Relaxed structures from a DFT study of atomic H adsorbed on Mo(110) precovered with 1.8 CH2CHCH2 per nm²

They can include metastable forms and reference structures, such as a clean host or a free molecule. Learned potentials proposed many of the starting structures, and made any amorphous part.

A slab (C6H11Mo64), relaxed in rev-vdW-DF2 with the first 32 atoms held:
81
Lattice="10.9074 0 0 -3.6358 10.2836 0 0 0 22.5" pbc="T T F"
Mo 0 0 6
Mo 2.727 0 6
Mo 5.454 0 6
Mo 8.181 0 6
Mo -0.909 2.571 6
Mo 1.818 2.571 6
Mo 4.545 2.571 6
Mo 7.272 2.571 6
Mo -1.818 5.142 6
Mo 0.909 5.142 6
Mo 3.636 5.142 6
Mo 6.363 5.142 6
Mo -2.727 7.713 6
Mo 0 7.713 6
Mo 2.727 7.713 6
Mo 5.454 7.713 6
Mo 0.909 1.285 8.226
Mo 3.636 1.285 8.226
Mo 6.363 1.285 8.226
Mo 9.089 1.285 8.226
Mo 0 3.856 8.226
Mo 2.727 3.856 8.226
Mo 5.454 3.856 8.226
Mo 8.181 3.856 8.226
Mo -0.909 6.427 8.226
Mo 1.818 6.427 8.226
Mo 4.545 6.427 8.226
Mo 7.272 6.427 8.226
Mo -1.818 8.998 8.226
Mo 0.909 8.998 8.226
Mo 3.636 8.998 8.226
Mo 6.363 8.998 8.226
Mo 1.819 2.57 10.434
Mo 7.275 2.568 10.443
Mo 0.007 7.714 10.443
Mo 5.451 7.715 10.435
Mo 2.72 0.011 10.475
Mo 5.459 0.008 10.455
Mo -0.904 2.56 10.473
Mo 4.542 2.576 10.478
Mo 0.92 5.129 10.475
Mo 9.088 5.134 10.459
Mo 3.638 5.158 10.464
Mo 6.351 5.15 10.478
Mo 2.737 7.72 10.467
Mo 8.164 7.703 10.469
Mo 4.554 10.278 10.473
Mo 7.268 10.268 10.462
Mo 3.655 1.235 12.624
Mo 6.365 1.266 12.615
Mo 9.035 1.337 12.612
Mo 5.512 3.812 12.603
Mo 0.024 3.88 12.62
Mo 8.212 3.873 12.631
Mo -0.947 6.448 12.634
Mo 4.541 6.41 12.639
Mo 1.709 6.452 12.644
Mo 7.247 6.464 12.619
Mo -1.721 8.969 12.627
Mo 0.952 8.951 12.615
Mo 3.617 8.992 12.606
Mo 6.367 9.015 12.639
Mo 0.893 1.278 12.693
Mo 2.759 3.85 12.695
H 8.529 5.552 13.755
C 10.352 0.414 14.363
C 4.201 4.729 14.357
C 1.932 0.289 14.482
C 1.715 4.833 14.483
H 4.303 5.845 14.632
H 6.611 9.58 14.634
H 1.748 5.952 14.701
H -1.747 9.452 14.693
H 9.468 0.947 14.8
C 0.707 1.002 14.829
C 2.947 4.128 14.829
H 5.096 4.201 14.785
H 2.854 0.682 14.955
H 0.794 4.432 14.954
H 0.703 1.818 15.556
H 2.96 3.312 15.556

A slab (C6H11Mo64), relaxed in rev-vdW-DF2 with the first 32 atoms held:
81
Lattice="10.9074 0 0 -3.6358 10.2836 0 0 0 22.5" pbc="T T F"
Mo 0 0 6
Mo 2.727 0 6
Mo 5.454 0 6
Mo 8.181 0 6
Mo -0.909 2.571 6
Mo 1.818 2.571 6
Mo 4.545 2.571 6
Mo 7.272 2.571 6
Mo -1.818 5.142 6
Mo 0.909 5.142 6
Mo 3.636 5.142 6
Mo 6.363 5.142 6
Mo -2.727 7.713 6
Mo 0 7.713 6
Mo 2.727 7.713 6
Mo 5.454 7.713 6
Mo 0.909 1.285 8.226
Mo 3.636 1.285 8.226
Mo 6.363 1.285 8.226
Mo 9.089 1.285 8.226
Mo 0 3.856 8.226
Mo 2.727 3.856 8.226
Mo 5.454 3.856 8.226
Mo 8.181 3.856 8.226
Mo -0.909 6.427 8.226
Mo 1.818 6.427 8.226
Mo 4.545 6.427 8.226
Mo 7.272 6.427 8.226
Mo -1.818 8.998 8.226
Mo 0.909 8.998 8.226
Mo 3.636 8.998 8.226
Mo 6.363 8.998 8.226
Mo -0.908 2.572 10.446
Mo 4.548 2.57 10.446
Mo 2.726 7.712 10.435
Mo 8.177 7.712 10.449
Mo 8.185 0.018 10.462
Mo 10.898 0.006 10.473
Mo 1.808 2.559 10.464
Mo 7.286 2.573 10.454
Mo -1.806 5.136 10.476
Mo 0.906 5.125 10.466
Mo 3.627 5.156 10.47
Mo 6.365 5.153 10.455
Mo 0.007 7.704 10.473
Mo 5.445 7.724 10.469
Mo -0.913 10.274 10.454
Mo 1.825 10.268 10.477
Mo 0.93 1.288 12.611
Mo 3.588 1.322 12.617
Mo 6.27 1.323 12.626
Mo 9.084 1.274 12.64
Mo 2.84 3.821 12.633
Mo 5.498 3.822 12.606
Mo 8.179 3.831 12.622
Mo 0.039 3.856 12.637
Mo 4.553 6.372 12.625
Mo 7.235 6.423 12.617
Mo -0.942 6.468 12.634
Mo -1.821 9.017 12.608
Mo 0.896 9.042 12.625
Mo 6.418 8.955 12.611
Mo 1.789 6.425 12.693
Mo 3.655 9 12.687
H 8.494 5.495 13.722
C 0.389 5.547 14.39
C 5.094 9.871 14.364
C 2.879 5.444 14.46
C 2.605 9.991 14.467
H 8.826 0.705 14.634
H 0.297 4.428 14.644
H 6.284 0.828 14.68
H 2.846 4.325 14.683
C 1.654 6.148 14.83
C 3.83 9.278 14.821
H 5.978 9.344 14.807
H 3.808 5.845 14.919
H -0.485 6.068 14.852
H 1.679 9.6 14.937
H 3.832 8.459 15.544
H 1.655 6.968 15.552

A slab (C6H11Mo64), relaxed in rev-vdW-DF2 with the first 32 atoms held:
81
Lattice="10.9074 0 0 -3.6358 10.2836 0 0 0 22.5" pbc="T T F"
Mo 0 0 6
Mo 2.727 0 6
Mo 5.454 0 6
Mo 8.181 0 6
Mo -0.909 2.571 6
Mo 1.818 2.571 6
Mo 4.545 2.571 6
Mo 7.272 2.571 6
Mo -1.818 5.142 6
Mo 0.909 5.142 6
Mo 3.636 5.142 6
Mo 6.363 5.142 6
Mo -2.727 7.713 6
Mo 0 7.713 6
Mo 2.727 7.713 6
Mo 5.454 7.713 6
Mo 0.909 1.285 8.226
Mo 3.636 1.285 8.226
Mo 6.363 1.285 8.226
Mo 9.089 1.285 8.226
Mo 0 3.856 8.226
Mo 2.727 3.856 8.226
Mo 5.454 3.856 8.226
Mo 8.181 3.856 8.226
Mo -0.909 6.427 8.226
Mo 1.818 6.427 8.226
Mo 4.545 6.427 8.226
Mo 7.272 6.427 8.226
Mo -1.818 8.998 8.226
Mo 0.909 8.998 8.226
Mo 3.636 8.998 8.226
Mo 6.363 8.998 8.226
Mo 1.821 2.569 10.434
Mo 7.275 2.569 10.443
Mo 0 7.705 10.445
Mo 5.451 7.716 10.436
Mo 2.717 0.011 10.469
Mo 5.464 0.013 10.45
Mo 8.188 0 10.475
Mo -0.901 2.564 10.476
Mo 4.543 2.575 10.475
Mo -1.818 5.139 10.463
Mo 0.905 5.133 10.471
Mo 3.624 5.136 10.466
Mo 6.354 5.152 10.477
Mo 2.743 7.706 10.47
Mo 8.168 7.703 10.471
Mo 7.271 10.27 10.465
Mo 3.646 1.252 12.618
Mo 6.354 1.266 12.625
Mo 9.027 1.328 12.609
Mo 5.508 3.804 12.6
Mo 0.041 3.867 12.607
Mo 2.734 3.884 12.635
Mo 8.209 3.87 12.629
Mo 1.767 6.507 12.643
Mo 7.272 6.461 12.625
Mo -1.718 8.981 12.636
Mo 0.914 9.001 12.585
Mo 3.598 9.001 12.614
Mo 6.398 9.009 12.631
Mo 0.89 1.297 12.699
Mo -0.897 6.436 12.651
Mo 4.57 6.411 12.698
H 8.553 5.541 13.761
C 10.343 0.412 14.362
C 4.216 4.74 14.354
C 1.92 0.311 14.496
C 3.296 7.049 14.497
H 3.195 4.277 14.629
H 6.614 9.576 14.628
H 2.252 6.636 14.698
H -1.757 9.471 14.692
H 9.448 0.933 14.795
C 0.687 1.01 14.839
H 5.011 4.069 14.778
C 4.368 6.119 14.835
H 2.838 0.702 14.973
H 3.361 8.045 14.975
H 0.674 1.84 15.547
H 5.157 6.376 15.545

A slab (C6H11Mo64), relaxed in rev-vdW-DF2 with the first 32 atoms held:
81
Lattice="10.9074 0 0 -3.6358 10.2836 0 0 0 22.5" pbc="T T F"
Mo 0 0 6
Mo 2.727 0 6
Mo 5.454 0 6
Mo 8.181 0 6
Mo -0.909 2.571 6
Mo 1.818 2.571 6
Mo 4.545 2.571 6
Mo 7.272 2.571 6
Mo -1.818 5.142 6
Mo 0.909 5.142 6
Mo 3.636 5.142 6
Mo 6.363 5.142 6
Mo -2.727 7.713 6
Mo 0 7.713 6
Mo 2.727 7.713 6
Mo 5.454 7.713 6
Mo 0.909 1.285 8.226
Mo 3.636 1.285 8.226
Mo 6.363 1.285 8.226
Mo 9.089 1.285 8.226
Mo 0 3.856 8.226
Mo 2.727 3.856 8.226
Mo 5.454 3.856 8.226
Mo 8.181 3.856 8.226
Mo -0.909 6.427 8.226
Mo 1.818 6.427 8.226
Mo 4.545 6.427 8.226
Mo 7.272 6.427 8.226
Mo -1.818 8.998 8.226
Mo 0.909 8.998 8.226
Mo 3.636 8.998 8.226
Mo 6.363 8.998 8.226
Mo -2.724 7.728 10.449
Mo 0 0.012 10.462
Mo 8.174 0.016 10.464
Mo -0.901 2.571 10.458
Mo 1.816 2.578 10.454
Mo 4.543 2.557 10.465
Mo 7.28 2.581 10.464
Mo 0.91 5.143 10.468
Mo 3.637 5.136 10.46
Mo 6.351 5.138 10.464
Mo 9.08 5.148 10.478
Mo -0.007 7.698 10.456
Mo 2.723 7.697 10.454
Mo 5.458 7.709 10.46
Mo -0.905 10.282 10.479
Mo 1.812 10.274 10.452
Mo 9.096 1.25 12.637
Mo 0.886 1.282 12.614
Mo 3.575 1.345 12.612
Mo 8.234 3.821 12.594
Mo 0.029 3.85 12.603
Mo 2.728 3.88 12.613
Mo 5.461 3.915 12.63
Mo 1.857 6.433 12.623
Mo -0.892 6.458 12.629
Mo -1.836 9.008 12.592
Mo 3.687 9.01 12.612
Mo 6.392 8.967 12.613
Mo 6.323 1.279 12.696
Mo 7.304 6.404 12.709
Mo 4.504 6.534 12.651
Mo 0.906 9.034 12.663
H 0.577 7.339 13.742
C 4.884 0.48 14.381
C 6.944 4.731 14.363
C 7.369 0.303 14.491
C 6.033 7.044 14.513
H 5.919 4.278 14.629
H 4.988 6.636 14.712
H 3.665 9.47 14.701
H 1.127 9.657 14.657
H 4.004 1.03 14.809
C 6.161 1.049 14.833
H 7.738 4.055 14.782
C 7.1 6.108 14.846
H 8.303 0.687 14.948
H 6.113 8.039 14.99
H 6.183 1.883 15.538
H 7.892 6.365 15.553
